Relaxed crystal structures

Pd(BF4)F (P4/n), relaxed in r2SCAN+rVV10:
{"group": "P4/n", "origin": 2, "cell": {"a": 6.42, "c": 4.124}, "sites": [["Pd", "2c", 0.25, 0.25, 0.1861], ["B", "2a", 0.25, 0.75, 0], ["F", "2c", 0.25, 0.25, 0.6861], ["F", "8g", 0.0891, 0.6741, 0.8028]]}

MnPdF6 (R-3), relaxed in r2SCAN+rVV10:
{"group": "R-3", "cell": {"a": 4.887, "c": 13.66}, "sites": [["Mn", "3a", 0, 0, 0], ["Pd", "3b", 0, 0, 0.5], ["F", "18f", -0.0396, 0.3173, 0.2568]]}

Na2PdF5 (C2/c), relaxed in r2SCAN+rVV10:
{"group": "C2/c", "cell": {"a": 11.676, "b": 5.353, "c": 7.821, "beta": 116.38}, "sites": [["Na", "8f", 0.1342, 0.4999, 0.2567], ["Pd", "4a", 0, 0, 0], ["F", "4e", 0, 0.8205, 0.25], ["F", "8f", 0.0734, 0.3132, 0.4614], ["F", "8f", 0.17, 0.1396, 0.1462]]}

CdZrF6 (R-3), no spin, relaxed in r2SCAN+rVV10:
{"group": "R-3", "cell": {"a": 5.219, "c": 15.228}, "sites": [["Cd", "3a", 0, 0, 0], ["Zr", "3b", 0, 0, 0.5], ["F", "18f", 0.016, 0.3602, 0.2446]]}
